Relaxed structures: amorphous Sn65Ge22Zn13 oxide

A learned potential made each cell by melting and quenching, and DFT then relaxed it at 0 K.

A cell of the glass, with its volume free (Ge8O66Sn23Zn4), relaxed in r2SCAN+rVV10:
101
Lattice="10.9157 0 0 0 10.9157 0 0 0 10.9157" pbc="T T T"
Ge 3.132 1.362 0.07
O 8.43 5.15 0.1
O 6.024 8.242 0.214
O 0.965 8.435 0.173
O 8.942 8.478 0.226
Sn 6.891 1.271 0.311
O 1.509 4.137 0.251
Sn 10.771 1.335 0.494
Sn 10.461 4.762 0.471
Sn 7.665 7.005 0.528
Sn 5.35 4.031 0.784
O 4.475 0.548 0.856
O 1.768 1.359 1.1
Sn 4.782 9.528 1.101
O 2.622 6.265 1.361
O 10.202 3.032 1.498
O 6.188 5.74 1.501
O 6.749 10.631 1.577
O 10.569 6.27 1.683
O 10.304 0 1.824
O 6.316 2.547 1.837
Sn 1.113 7.606 1.949
O 3.066 8.864 2.111
O 4.212 3.827 2.512
O 7.798 7.227 2.582
O 5.409 9.013 3.055
Sn 3.017 5.249 3.193
Ge 6.431 6.192 3.272
O 10.664 8.418 3.259
Zn 10.667 3.22 3.37
O 1.116 4.608 3.541
O 4.659 6.592 3.571
Sn 10.431 10.386 3.635
O 2.152 7.106 3.727
Ge 3.778 8.235 3.662
Sn 6.669 10.557 3.655
Sn 5.753 2.712 3.807
O 6.792 4.531 3.857
O 8.496 9.758 3.892
O 4.888 0.766 3.955
O 7.438 1.486 4.129
Sn 8.927 7.792 4.256
O 10.357 1.279 4.534
O 9.434 3.651 4.74
O 9.829 6.102 4.825
O 7.204 6.769 4.921
O 3.544 9.064 5.149
O 2.081 2.337 5.183
O 0.821 10.067 5.158
O 4.719 3.259 5.344
O 2.931 5.155 5.308
Sn 0.846 5.708 5.261
Sn 8.107 4.975 5.533
Sn 8.709 2.003 5.663
O 6.313 10.136 5.711
Sn 4.34 10.796 5.741
Ge 3.125 3.503 6.002
Sn 0.958 0.992 6.099
O 9.336 8.48 6.131
O 7.351 3.287 6.272
O 1.198 7.257 6.429
O 0.998 4.411 6.77
O 2.746 0.316 6.88
Sn 0.221 8.918 6.938
O 5.469 1.234 6.99
O 10.414 2.225 6.962
O 8.192 0.637 7.265
O 8.473 5.714 7.392
Ge 6.561 10.732 7.536
O 10.838 10.816 7.462
O 3.45 3.389 7.75
Zn 2.628 7.276 7.742
O 4.714 9.822 7.707
O 4.549 7.044 7.849
Zn 8.462 7.667 7.789
O 5.907 4.295 8.185
O 1.913 9.019 8.209
Sn 10.817 3.851 8.279
O 7.136 9.186 8.308
Zn 4.221 5.231 8.403
Sn 5.17 2.47 8.584
O 8.898 3.209 8.626
O 10.165 8.26 8.645
Ge 3.165 10.176 8.58
Sn 9.627 1.058 8.684
O 2.305 5.871 9.04
Sn 7.688 4.721 9.055
Sn 5.553 8.166 9.104
O 6.175 0.756 9.335
O 2.826 0.777 9.361
O 7.077 6.707 9.429
O 0.22 2.224 9.534
O 10.52 5.345 9.483
O 3.986 9.224 10.029
O 10.628 10.635 10.028
O 6.608 3.186 10.313
Ge 10.395 8.892 10.286
O 4.088 2.76 10.448
O 4.356 5.301 10.504
O 8.767 1.263 10.59
Ge 2.583 5.411 10.681

A cell of the glass, with its volume free (Ge7O63Sn22Zn5), relaxed in r2SCAN+rVV10:
97
Lattice="10.7769 0 0 0 10.7769 0 0 0 10.7769" pbc="T T T"
O 6.691 5.179 0.104
O 9.598 1.962 0.287
O 1.034 8.326 0.342
Zn 4.629 0.217 0.36
O 3.768 3.835 0.426
Sn 8.475 0.388 0.532
Ge 1.779 9.977 0.659
O 2.694 1.557 0.79
O 6.548 10.021 0.784
Zn 0.609 2.035 0.965
Sn 9.858 8.08 1.017
O 3.467 9.581 1.049
Ge 7.309 6.454 1.114
O 5.456 1.742 1.265
Sn 2.569 5.334 1.449
O 4.537 5.858 1.594
O 7.833 3.436 1.655
O 0.714 0.014 1.783
O 8.942 6.413 1.832
Sn 4.362 7.798 1.802
Zn 9.551 4.5 1.867
O 0.623 5.066 2.116
Sn 3.83 2.519 2.246
O 6.478 7.534 2.245
Ge 6.759 2.297 2.393
O 8.657 9.168 2.416
O 7.711 0.781 2.486
O 2.565 7.14 2.573
O 0.532 2.377 3.024
O 2.836 4.05 3.027
O 0.011 8.067 2.969
Sn 6.77 9.639 3.085
O 4.86 8.995 3.3
O 5.548 2.978 3.471
O 3.252 1.105 3.624
Sn 1.237 0.636 3.742
Sn 0.942 4.157 3.922
O 2.126 9.622 3.876
Ge 9.649 9.021 3.968
O 10.054 10.769 4.168
Sn 1.688 7.683 4.297
O 5.811 0.164 4.375
O 9.843 4.48 4.585
Sn 3.957 10.09 4.78
O 8.03 9.335 4.857
O 7.892 2.328 5.004
O 1.553 5.799 5.003
Zn 5.896 1.953 5.116
O 10.672 8.307 5.4
O 1.986 3.199 5.485
O 3.226 8.22 5.555
Sn 8.853 0.727 5.655
O 1.294 0.639 5.811
Sn 8.79 3.877 6.149
O 4.296 5.467 6.087
O 7.14 4.884 6.269
O 5.755 8.357 6.265
O 10.036 2.177 6.442
Ge 1.046 2.19 6.67
Sn 2.47 4.839 6.672
O 3.984 10.756 6.662
O 5.34 2.525 6.791
O 7.105 0.413 6.855
Sn 7.361 9.119 7.027
Sn 4.246 7.388 7.128
Ge 10.244 8.671 7.114
O 9.388 10.216 7.085
Sn 5.55 4.484 7.397
O 0.757 4.022 7.453
O 8.789 7.748 7.454
O 2.367 6.575 7.598
O 0.946 8.95 7.969
O 1.933 1.655 8.116
Sn 2.631 10.471 8.077
O 3.542 3.956 8.245
Sn 6.032 1.373 8.312
O 8.928 3.86 8.277
O 5.33 6.225 8.443
O 3.427 8.673 8.64
O 6.578 9.627 8.836
O 6.2 3.376 9.016
Sn 10.634 4.565 9.191
O 4.303 0.977 9.307
O 0.013 6.533 9.283
Sn 1.755 7.499 9.284
Sn 2.932 2.692 9.731
O 7.395 1.402 9.88
O 1.731 10.656 9.852
Sn 7.845 3.473 10.202
O 1.145 3.467 10.302
Zn 4.782 5.659 10.292
Ge 6.555 8.723 10.306
O 2.739 6.219 10.434
O 7.916 7.632 10.622
O 9.524 9.678 10.636
O 9.367 4.629 10.707
O 5.134 7.816 10.66

A cell of the glass, with its volume free (Ge8O66Sn23Zn4), relaxed in r2SCAN+rVV10:
101
Lattice="10.8017 0 0 0 10.8017 0 0 0 10.8017" pbc="T T T"
O 9.183 8.668 0.11
O 10.696 6.393 0.164
Ge 8.286 4.734 0.28
Ge 7.536 8.096 0.437
O 2.699 10.795 0.362
O 7.501 6.357 0.526
O 6.881 3.636 0.574
O 8.328 0.213 0.651
O 5.516 0.704 0.675
Ge 9.999 0.439 1.139
O 2.489 7.161 1.134
Sn 1.881 9.215 1.288
Zn 3.375 1.735 1.423
Sn 0.119 3.328 1.445
O 4.724 5.948 1.402
Ge 0.916 6.411 1.578
O 9.244 4.658 1.826
O 6.667 8.892 1.762
Sn 6.825 0.259 2.034
O 1.541 2.117 2.045
O 0.379 10.355 2.1
O 9.739 1.86 2.236
O 1.166 4.841 2.194
Zn 6.029 3.698 2.363
O 0.618 7.903 2.532
O 3.519 8.929 2.543
O 4.467 2.713 2.73
O 7.117 2.034 2.928
Sn 3.957 6.892 2.927
O 8.573 7.502 2.975
O 8.305 10.437 3.369
Sn 8.781 5.64 3.465
O 3.196 0.652 3.584
O 6.837 5.093 3.565
Zn 1.11 0.763 3.657
O 5.783 10.311 3.701
Sn 7.236 8.695 3.752
Ge 4.079 9.973 3.865
Sn 8.626 1.623 4.137
O 5.42 7.526 4.118
O 2.464 6.816 4.217
O 10.51 6.11 4.303
Sn 3.956 2.429 4.635
O 8.882 3.685 4.583
O 3.716 4.412 4.676
Sn 0.648 7.955 4.67
O 10.358 0.996 4.877
O 1.452 9.78 4.852
O 5.923 2.72 5.326
Sn 7.105 4.304 5.411
O 3.859 9.214 5.419
O 0.936 4.184 5.475
O 2.09 1.668 5.699
O 7.248 8.261 5.667
O 9.873 8.801 5.754
Sn 2.684 5.568 5.895
O 7.92 0.902 6.023
Ge 10.507 5.37 6.095
O 4.423 0.996 6.162
O 8.772 5.916 6.159
O 5.829 5.494 6.343
Sn 5.376 7.635 6.286
O 0.944 6.691 6.376
Sn 2.708 10.559 6.444
Sn 9.873 10.773 6.569
Sn 6.209 1.554 7.005
Sn 1.136 2.856 7.033
O 3.688 6.897 6.956
O 7.599 3.517 7.207
Sn 8.577 7.866 7.158
O 5.523 9.284 7.334
O 2.743 4.139 7.365
O 10.214 1.823 7.528
O 0.912 10.522 7.517
O 10.568 4.379 7.691
O 6.914 7.097 8.037
O 8.807 9.789 7.962
Sn 6.418 5.159 8.259
O 5.391 3.18 8.378
O 9.978 7.244 8.44
O 3.203 10.298 8.444
Sn 9.159 3.195 8.574
O 5.787 0.594 8.793
O 1.973 2.192 8.834
Sn 3.419 3.797 9.195
Sn 4.962 9.495 9.157
O 7.855 1.837 9.269
O 8.117 4.84 9.296
Sn 1.573 0.232 9.45
O 4.89 5.409 9.496
Zn 8.028 10.633 9.498
Ge 10.42 7.832 9.978
O 6.777 9.09 9.972
Sn 6.007 2.164 10.173
O 2.511 5.258 10.234
O 4.063 8.083 10.225
O 0.981 8.965 10.214
O 10.695 0.86 10.378
O 9.816 3.605 10.545
O 4.124 2.726 10.682
Ge 3.842 6.382 10.655

A cell of the glass, with its volume free (Ge8O67Sn23Zn5), relaxed in r2SCAN+rVV10:
103
Lattice="11.1204 0 0 0 11.1204 0 0 0 11.1204" pbc="T T T"
O 7.731 10.393 0.035
Sn 10.757 2.332 0.227
Ge 7.885 6.857 0.175
O 3.581 4.028 0.402
O 0.363 9.314 0.351
Ge 9.464 9.93 0.432
O 9.086 3.409 0.485
O 9.371 7.973 0.494
O 6.538 8.094 0.579
O 1.534 1.784 0.808
O 10.116 0.492 0.879
O 4.232 1.414 0.972
Sn 1.549 10.833 0.954
Zn 4.998 7.007 1.115
Ge 4.694 10.858 1.284
O 10.772 5.683 1.364
O 3.252 9.92 1.455
Sn 3.142 2.854 1.915
Sn 1.649 6.136 1.882
O 8.382 6.115 1.863
O 3.493 6.513 2.236
Sn 9.319 4.287 2.289
O 9.335 9.637 2.29
O 10.601 2.623 2.382
Sn 9.752 7.601 2.427
O 1.721 4.251 2.534
O 5.858 10.656 2.543
O 6.07 6.744 2.733
O 0.855 10.806 2.797
O 0.677 7.621 2.898
O 7.629 3.588 2.974
Sn 10.143 0.286 3.167
O 4.525 3.692 3.207
O 8.305 0.983 3.517
Sn 4.894 5.597 3.647
O 2.567 2.003 3.708
Ge 6.81 0.117 3.895
Sn 0.818 3.054 3.94
O 10.371 4.533 4.101
O 9.669 7.521 4.414
O 5.94 1.654 4.464
Ge 7.073 3.069 4.494
O 11.022 1.486 4.749
Zn 4.106 2.52 4.81
Sn 0.523 8.456 4.798
O 10.252 10.048 4.858
O 3.676 6.286 5.009
O 6.297 4.623 5.087
O 7.011 10.018 5.07
Zn 8.518 8.919 5.196
O 1.485 4.202 5.534
O 1.74 9.83 5.468
Sn 10.819 5.289 5.91
O 0.896 6.865 5.975
O 7.736 2.864 6.141
Sn 0.426 0.088 6.166
O 4.335 3.567 6.472
Sn 3.074 5.178 6.457
O 9.104 5.733 6.708
O 9.587 0.701 6.801
Sn 6.36 4.253 7.138
O 8.698 8.602 7.136
O 10.67 3.613 7.198
O 1.582 1.398 7.279
O 3.813 10.414 7.336
O 11.07 9.887 7.641
Sn 9.108 2.439 7.706
O 3.958 6.527 7.807
O 6.745 6.149 7.864
Zn 4.03 8.674 7.888
O 1.88 4.947 8.124
Sn 8.898 10.374 8.071
Sn 8.784 6.897 8.229
Sn 3.08 0.587 8.532
Sn 1.02 3.096 8.523
O 7.802 3.722 8.492
O 6.894 10.192 8.712
O 5.149 4.419 8.861
O 2.258 8.279 8.857
O 8.318 1.103 8.957
O 4.974 1.403 8.972
O 10.807 7.093 9.13
O 5.383 8.105 9.196
O 10.698 1.949 9.331
O 2.727 2.457 9.329
Ge 5.509 6.256 9.254
Sn 2.555 6.422 9.372
Sn 0.595 9.194 9.411
O 7.895 7.876 9.693
O 9.825 9.898 9.768
O 1.873 10.823 9.933
Sn 6.665 0.737 9.96
Sn 4.545 2.997 10.188
O 9.044 5.696 10.208
Ge 6.567 9.092 10.166
O 0.367 4.2 10.264
Zn 7.671 3.979 10.418
O 4.152 6.328 10.498
Ge 10.811 5.85 10.559
O 6.606 5.676 10.699
O 5.299 10.438 10.766
O 6.418 2.513 10.869
O 1.383 6.555 11.003

A cell of the glass, with its volume free (Ge8O67Sn23Zn5), relaxed in r2SCAN+rVV10:
103
Lattice="11.0359 0 0 0 11.0359 0 0 0 11.0359" pbc="T T T"
Sn 3.85 8.778 0.006
O 3.156 4.101 0.076
Sn 6.727 6.071 0.233
O 2.801 7.183 0.224
Sn 1.278 0.111 0.37
O 6.45 4.04 0.4
Sn 0.863 7.188 0.396
O 1.563 2.114 0.499
O 8.684 9.93 0.475
O 4.504 1.985 0.638
O 0.743 9.148 0.911
Sn 6.868 9.203 0.925
Zn 1.364 4.157 0.987
O 2.998 10.378 1.054
Sn 4.672 3.946 1.437
O 10.448 3.911 1.38
O 5.08 5.949 1.489
O 10.027 7.313 1.451
O 7.339 7.423 1.616
Sn 4.667 0.29 1.732
O 4.906 8.92 1.737
O 10.781 0.276 1.765
Sn 9.813 2.082 1.815
O 1.035 5.886 2.116
Sn 10.171 9.299 2.118
O 7.902 2.129 2.373
O 6.531 10.747 2.355
O 8.066 5.034 2.515
Sn 9.992 5.525 2.46
O 3.225 4.072 2.842
Sn 4.866 7.301 2.963
O 5.702 3.393 3.211
O 2.979 7.494 3.237
O 3.753 1.079 3.266
Ge 7.484 3.558 3.276
O 8.804 9.444 3.529
O 10.361 2.553 3.646
O 0.272 8.396 3.868
Sn 1.482 6.538 4.004
O 6.136 8.392 4.102
Sn 7.083 10.215 4.33
O 10.691 5.626 4.351
O 5.257 5.885 4.39
Sn 4.206 4.149 4.54
O 3.034 9.799 4.825
Ge 3.787 0.324 4.857
O 0.196 0.047 4.953
O 7.834 3.521 4.994
Zn 9.504 8.087 5.008
O 5.561 0.298 5.14
O 8.35 6.559 5.054
O 8.05 0.769 5.213
Sn 9.927 1.443 5.171
O 2.493 5.031 5.261
Sn 1.198 9.463 5.486
Sn 6.518 6.969 5.616
Zn 6.57 2.062 5.667
Zn 9.311 4.833 5.667
O 2.916 1.391 5.921
O 1.835 7.404 5.908
O 7.804 9.12 5.996
O 4.974 3.217 6.136
O 10.218 3.002 6.373
O 5.093 7.929 6.582
O 10.614 8.74 6.557
Ge 2.229 5.915 6.818
O 6.421 5.348 6.882
O 9.161 5.565 7.519
O 1.627 10.213 7.457
O 0.85 5.268 7.578
Ge 7.774 8.993 7.715
Sn 2.71 0.945 7.845
O 3.701 5.769 7.753
O 4.703 0.559 7.911
Ge 10.587 2.482 8.041
Sn 5.042 4.167 8.001
O 9.636 0.994 8.072
O 7.309 7.351 8.064
O 1.251 2.222 8.241
Ge 7.564 5.439 8.333
Sn 0.084 9.296 8.399
Sn 5.102 7.549 8.49
O 6.346 9.611 8.484
O 7 3.645 8.552
O 9.074 9.514 8.744
O 3.803 2.828 8.856
Sn 10.524 5.543 9.011
O 3.675 8.809 9.081
Ge 5.725 0.06 9.181
O 10.004 3.613 9.204
O 5.692 5.728 9.332
O 0.123 7.603 9.428
O 7.165 0.983 9.541
Sn 9.056 0.223 9.883
O 2.773 0.664 9.878
O 0.037 10.705 9.885
O 8.33 5.74 9.999
Zn 7.621 2.935 10.282
Ge 3.088 2.399 10.491
O 5.867 7.925 10.529
O 0.578 5.406 10.629
O 5.404 10.501 10.874
O 9.147 1.857 10.978

A cell of the glass, with its volume free (Ge8O66Sn23Zn4), relaxed in r2SCAN+rVV10:
101
Lattice="10.8911 0 0 0 10.8911 0 0 0 10.8911" pbc="T T T"
O 5.231 5.391 0.026
Ge 10.825 4.674 0.206
O 2.448 6.519 0.213
Sn 2.275 8.705 0.199
Sn 9.64 7.717 0.3
O 9.513 3.514 0.514
O 1.529 10.72 0.504
Sn 2.767 1.523 0.593
Zn 6.222 7.04 0.562
O 4.086 9.57 0.603
O 3.414 3.582 0.817
O 9.796 10.802 1.147
Ge 8.079 0.394 1.352
O 6.652 3.312 1.543
O 6.787 10.161 1.743
O 4.24 1.21 1.827
O 1.192 2.071 1.794
Sn 5.036 4.294 1.777
O 0.592 4.831 1.837
O 1.616 8.171 2.016
O 9.635 8.107 2.202
O 3.997 6.016 2.338
Sn 2.002 6.174 2.344
Zn 0.372 0.231 2.425
Sn 8.414 3.595 2.355
O 8.727 5.503 2.402
Sn 4.883 10.288 2.356
O 6.457 7.156 2.495
O 8.252 1.531 2.719
Ge 0.996 3.23 3.104
O 4.054 8.594 3.23
O 10.135 3.137 3.45
Sn 8.329 7.173 3.363
O 2.028 10.745 3.446
O 2.246 4.441 3.56
O 5.422 4.668 3.846
Sn 5.024 6.841 3.869
Sn 2.045 8.877 3.945
O 10.1 0.014 4.123
O 1.633 6.951 4.189
O 4.759 0.103 4.264
O 7.809 8.82 4.401
O 7.754 3.253 4.468
O 1.487 2.384 4.631
Sn 9.145 1.668 4.65
Zn 2.962 1.094 4.765
O 7.173 6.081 5.018
O 9.573 7.037 5.143
Ge 6.588 4.349 5.162
Sn 9.392 9.424 5.408
Sn 2.427 3.982 5.644
O 5.286 7.815 5.569
O 3.605 5.66 5.69
O 2.999 8.91 5.742
O 0.472 9.063 5.659
O 3.852 2.601 5.917
Zn 0.589 6.895 5.869
Sn 4.79 9.92 5.922
O 8.284 0.213 6.005
O 0.631 4.921 6.101
O 10.025 2.417 6.232
Ge 8.233 6.667 6.422
O 5.594 0.73 6.739
O 6.006 4.054 6.731
Ge 10.159 4.031 6.802
O 8.753 5.03 6.834
O 2.969 0.216 6.854
Sn 3.769 7.18 6.968
O 8.719 8.278 7.168
Ge 7.213 0.594 7.405
O 1.793 7.427 7.441
Sn 1.709 9.509 7.406
O 1.867 2.988 7.525
O 4.747 8.904 7.655
O 6.928 6.645 7.78
Sn 3.731 1.883 7.868
O 7.804 2.077 7.988
O 0.174 10.422 8.175
Sn 6.008 4.885 8.545
O 6.906 10.155 8.493
O 10.277 3.742 8.559
O 4.279 6.118 8.595
O 4.338 3.603 8.911
Sn 7.569 8.291 8.949
Ge 0.859 2.689 8.973
O 2.799 9.302 9.226
O 4.64 0.908 9.427
Sn 4.79 9.859 9.472
O 2.238 1.667 9.552
O 7.47 4.281 9.644
O 10.44 1.629 9.721
Sn 8.571 2.673 9.708
O 5.864 8.325 10.038
O 8.946 9.327 10.048
Sn 3.35 4.993 10.117
Sn 10.653 10.528 10.134
O 1.344 4.04 10.151
O 10.495 6.143 10.345
O 0.405 8.607 10.437
O 7.936 6.966 10.493
O 7.717 1.228 10.766
